Relaxed structures: CaPd3B

Shear strain was applied to CaPd3B between [001] and [110]. The strain is the decrease of the right angle between them, in hundredths of a radian. Indices refer to the conventional cell of the ordered crystal (P4mm). Only the atoms relaxed in the strained cells.

CaPd3B (P4mm), relaxed in r2SCAN+SOC (our DFT code):
{"group": "P4mm", "cell": {"a": 4.026, "c": 4.801}, "sites": [["B", "1b", 0.5, 0.5, 0.6823], ["Ca", "1a", 0, 0, 0.0058], ["Pd", "1b", 0.5, 0.5, 0.1113], ["Pd", "2c", 0, 0.5, 0.5183]]}

CaPd3B (P4mm), relaxed in mBEEF (VASP):
{"group": "P4mm", "cell": {"a": 4.056, "c": 4.729}, "sites": [["B", "1b", 0.5, 0.5, 0.6732], ["Ca", "1a", 0, 0, 0.0107], ["Pd", "1b", 0.5, 0.5, 0.1089], ["Pd", "2c", 0, 0.5, 0.5216]]}

CaPd3B (P4mm), relaxed in HSE12s (our DFT code):
{"group": "P4mm", "cell": {"a": 4.054, "c": 4.745}, "sites": [["B", "1b", 0.5, 0.5, 0.6703], ["Ca", "1a", 0, 0, 0.0141], ["Pd", "1b", 0.5, 0.5, 0.1035], ["Pd", "2c", 0, 0.5, 0.524]]}

CaPd3B (P4mm), relaxed in rev-vdW-DF2 (CP2K):
{"group": "P4mm", "cell": {"a": 4.05, "c": 4.797}, "sites": [["B", "1b", 0.5, 0.5, 0.6806], ["Ca", "1a", 0, 0, 0.007], ["Pd", "1b", 0.5, 0.5, 0.1105], ["Pd", "2c", 0, 0.5, 0.5189]]}

CaPd3B (P4mm), +1.5% shear strain between [001] and [110], relaxed in r2SCAN (our DFT code):
{"group": "Cm", "cell": {"a": 5.695, "b": 5.694, "c": 4.8, "beta": 90.86}, "sites": [["B", "2a", 0.0029, 0.5, 0.682], ["Ca", "2a", 0.4979, 0.5, 0.0062], ["Pd", "2a", 0.4977, 0, 0.111], ["Pd", "4b", 0.2507, 0.2497, 0.5184]]}

CaPd3B (P4mm), +1.5% shear strain between [001] and [110], relaxed in PBEsol (our DFT code):
{"group": "Cm", "cell": {"a": 5.672, "b": 5.671, "c": 4.731, "beta": 90.86}, "sites": [["B", "2a", 0.0033, 0.5, 0.678], ["Ca", "2a", 0.4977, 0.5, 0.0088], ["Pd", "2a", 0.4974, 0, 0.111], ["Pd", "4b", 0.2508, 0.2496, 0.519]]}

CaPd3B (P4mm), +1.5% shear strain between [001] and [110], relaxed in mBEEF (VASP):
{"group": "Cm", "cell": {"a": 5.724, "b": 5.724, "c": 4.749, "beta": 90.86}, "sites": [["B", "2a", 0.0026, 0.5, 0.6762], ["Ca", "2a", 0.4984, 0.5, 0.0071], ["Pd", "2a", 0.498, 0, 0.1104], ["Pd", "4b", 0.2505, 0.2496, 0.5211]]}

CaPd3B (P4mm), +3% shear strain between [001] and [110], relaxed in r2SCAN (our DFT code):
{"group": "Cm", "cell": {"a": 5.695, "b": 5.694, "c": 4.801, "beta": 91.72}, "sites": [["B", "2a", 0.4943, 0, 0.3182], ["Ca", "2a", 0.0041, 0, 0.9933], ["Pd", "2a", 0.0045, 0.5, 0.8895], ["Pd", "4b", 0.2485, 0.2506, 0.4815]]}

CaPd3B (P4mm), +3% shear strain between [001] and [110], relaxed in PBEsol (our DFT code):
{"group": "Cm", "cell": {"a": 5.672, "b": 5.671, "c": 4.732, "beta": 91.72}, "sites": [["B", "2a", 0.4936, 0, 0.3221], ["Ca", "2a", 0.0045, 0, 0.9907], ["Pd", "2a", 0.0051, 0.5, 0.8894], ["Pd", "4b", 0.2484, 0.2508, 0.4809]]}

CaPd3B (P4mm), +3% shear strain between [001] and [110], relaxed in mBEEF (VASP):
{"group": "Cm", "cell": {"a": 5.725, "b": 5.724, "c": 4.749, "beta": 91.72}, "sites": [["B", "2a", 0.4949, 0, 0.3245], ["Ca", "2a", 0.0031, 0, 0.9913], ["Pd", "2a", 0.004, 0.5, 0.8905], ["Pd", "4b", 0.249, 0.2508, 0.4789]]}

CaPd3B (P4mm), +4.5% shear strain between [001] and [110], relaxed in r2SCAN (our DFT code):
{"group": "Cm", "cell": {"a": 5.696, "b": 5.694, "c": 4.802, "beta": 92.58}, "sites": [["B", "2a", 0.4915, 0, 0.3185], ["Ca", "2a", 0.0061, 0, 0.9925], ["Pd", "2a", 0.0067, 0.5, 0.8903], ["Pd", "4b", 0.2478, 0.2509, 0.4814]]}

CaPd3B (P4mm), +4.5% shear strain between [001] and [110], relaxed in PBEsol (our DFT code):
{"group": "Cm", "cell": {"a": 5.673, "b": 5.671, "c": 4.732, "beta": 92.58}, "sites": [["B", "2a", 0.4906, 0, 0.3224], ["Ca", "2a", 0.0066, 0, 0.9899], ["Pd", "2a", 0.0075, 0.5, 0.8903], ["Pd", "4b", 0.2476, 0.2512, 0.4808]]}

CaPd3B (P4mm), +4.5% shear strain between [001] and [110], relaxed in AM05 (VASP):
{"group": "Cm", "cell": {"a": 5.681, "b": 5.679, "c": 4.718, "beta": 92.58}, "sites": [["B", "2a", 0.4905, 0, 0.3239], ["Ca", "2a", 0.0066, 0, 0.9894], ["Pd", "2a", 0.0075, 0.5, 0.8898], ["Pd", "4b", 0.2477, 0.2512, 0.4805]]}

CaPd3B (P4mm), +4.5% shear strain between [001] and [110], relaxed in r2SCAN+SOC (our DFT code):
{"group": "Cm", "cell": {"a": 5.695, "b": 5.693, "c": 4.802, "beta": 92.58}, "sites": [["B", "2a", 0.4915, 0, 0.3183], ["Ca", "2a", 0.0061, 0, 0.9926], ["Pd", "2a", 0.0067, 0.5, 0.8901], ["Pd", "4b", 0.2478, 0.2509, 0.4815]]}

CaPd3B (P4mm), +4.5% shear strain between [001] and [110], relaxed in mBEEF (VASP):
{"group": "Cm", "cell": {"a": 5.725, "b": 5.724, "c": 4.75, "beta": 92.58}, "sites": [["B", "2a", 0.4923, 0, 0.3252], ["Ca", "2a", 0.0049, 0, 0.9898], ["Pd", "2a", 0.006, 0.5, 0.8917], ["Pd", "4b", 0.2484, 0.2512, 0.4787]]}

CaPd3B (P4mm), +4.5% shear strain between [001] and [110], relaxed in HSE06 (our DFT code):
{"group": "Cm", "cell": {"a": 5.733, "b": 5.731, "c": 4.758, "beta": 92.58}, "sites": [["B", "2a", 0.4913, 0, 0.3285], ["Ca", "2a", 0.0063, 0, 0.9857], ["Pd", "2a", 0.0074, 0.5, 0.8965], ["Pd", "4b", 0.2475, 0.2511, 0.4767]]}

CaPd3B (P4mm), +4.5% shear strain between [001] and [110], relaxed in HSE12s (our DFT code):
{"group": "Cm", "cell": {"a": 5.74, "b": 5.739, "c": 4.738, "beta": 92.58}, "sites": [["B", "2a", 0.4913, 0, 0.3313], ["Ca", "2a", 0.0062, 0, 0.9841], ["Pd", "2a", 0.0076, 0.5, 0.8981], ["Pd", "4b", 0.2475, 0.2511, 0.4753]]}

CaPd3B (P4mm), +4.5% shear strain between [001] and [110], relaxed in rev-vdW-DF2 (CP2K):
{"group": "Cm", "cell": {"a": 5.729, "b": 5.728, "c": 4.799, "beta": 92.58}, "sites": [["B", "2a", 0.4908, 0, 0.3199], ["Ca", "2a", 0.0064, 0, 0.9915], ["Pd", "2a", 0.007, 0.5, 0.891], ["Pd", "4b", 0.2479, 0.2511, 0.4809]]}
